Relaxed crystal structures

Zr4NbN5 (I4/m), relaxed in r2SCAN:
{"group": "I4/m", "cell": {"a": 7.203, "c": 4.547}, "sites": [["Nb", "2a", 0, 0, 0], ["Zr", "8h", 0.1997, 0.3929, 0], ["N", "2b", 0, 0, 0.5], ["N", "8h", 0.305, 0.1005, 0]]}

Zr8ON7 (Fm-3m), relaxed in r2SCAN:
{"group": "Fm-3m", "cell": {"a": 9.179}, "sites": [["O", "4a", 0, 0, 0], ["N", "4b", 0.5, 0.5, 0.5], ["N", "24d", 0, 0.25, 0.25], ["Zr", "8c", 0.25, 0.25, 0.25], ["Zr", "24e", 0.2588, 0, 0]]}

Zr6TaN7 (R-3), relaxed in r2SCAN:
{"group": "R-3", "cell": {"a": 8.519, "c": 7.895}, "sites": [["Ta", "3a", 0, 0, 0], ["Zr", "18f", 0.4275, 0.1427, -0.0003], ["N", "3b", 0, 0, 0.5], ["N", "18f", 0.1872, 0.954, 0.1651]]}

Zr6NbN7 (R-3), relaxed in PBEsol:
{"group": "R-3", "cell": {"a": 8.468, "c": 7.843}, "sites": [["Nb", "3a", 0, 0, 0], ["Zr", "18f", 0.427, 0.144, 0.001], ["N", "3b", 0, 0, 0.5], ["N", "18f", 0.1899, 0.952, 0.1678]]}

HfZr6TaN8 (Fm-3m), relaxed in PBEsol:
{"group": "Fm-3m", "cell": {"a": 9.042}, "sites": [["Ta", "4a", 0, 0, 0], ["Hf", "4b", 0.5, 0.5, 0.5], ["Zr", "24d", 0, 0.25, 0.25], ["N", "8c", 0.25, 0.25, 0.25], ["N", "24e", 0.2488, 0, 0]]}

YZr6NbN8 (Fm-3m), relaxed in PBEsol:
{"group": "Fm-3m", "cell": {"a": 9.116}, "sites": [["Nb", "4a", 0, 0, 0], ["Y", "4b", 0.5, 0.5, 0.5], ["Zr", "24d", 0, 0.25, 0.25], ["N", "8c", 0.25, 0.25, 0.25], ["N", "24e", 0.2428, 0, 0]]}

ScZr6NbN8 (Fm-3m), relaxed in PBEsol:
{"group": "Fm-3m", "cell": {"a": 9.037}, "sites": [["Nb", "4a", 0, 0, 0], ["Sc", "4b", 0.5, 0.5, 0.5], ["Zr", "24d", 0, 0.25, 0.25], ["N", "8c", 0.25, 0.25, 0.25], ["N", "24e", 0.2514, 0, 0]]}

Zr7TaN8 (P-6m2), relaxed in r2SCAN:
{"group": "P-6m2", "cell": {"a": 3.183, "c": 21.635}, "sites": [["Ta", "1c", "1/3", "2/3", 0], ["Zr", "1d", "1/3", "2/3", 0.5], ["Zr", "2g", 0, 0, 0.1253], ["Zr", "2i", "2/3", "1/3", 0.2482], ["Zr", "2g", 0, 0, 0.375], ["N", "2i", "2/3", "1/3", 0.0605], ["N", "2h", "1/3", "2/3", 0.1829], ["N", "2h", "1/3", "2/3", 0.314], ["N", "2i", "2/3", "1/3", 0.4344]]}

Zr7TaN8 (P63/mmc), relaxed in r2SCAN:
{"group": "P6_3/mmc", "cell": {"a": 6.37, "c": 10.798}, "sites": [["Ta", "2d", "1/3", "2/3", 0.75], ["Zr", "2a", 0, 0, 0], ["Zr", "6g", 0.5, 0, 0], ["Zr", "6h", 0.1671, 0.3342, 0.25], ["N", "4f", "1/3", "2/3", 0.1192], ["N", "12k", 0.8305, 0.661, 0.1219]]}
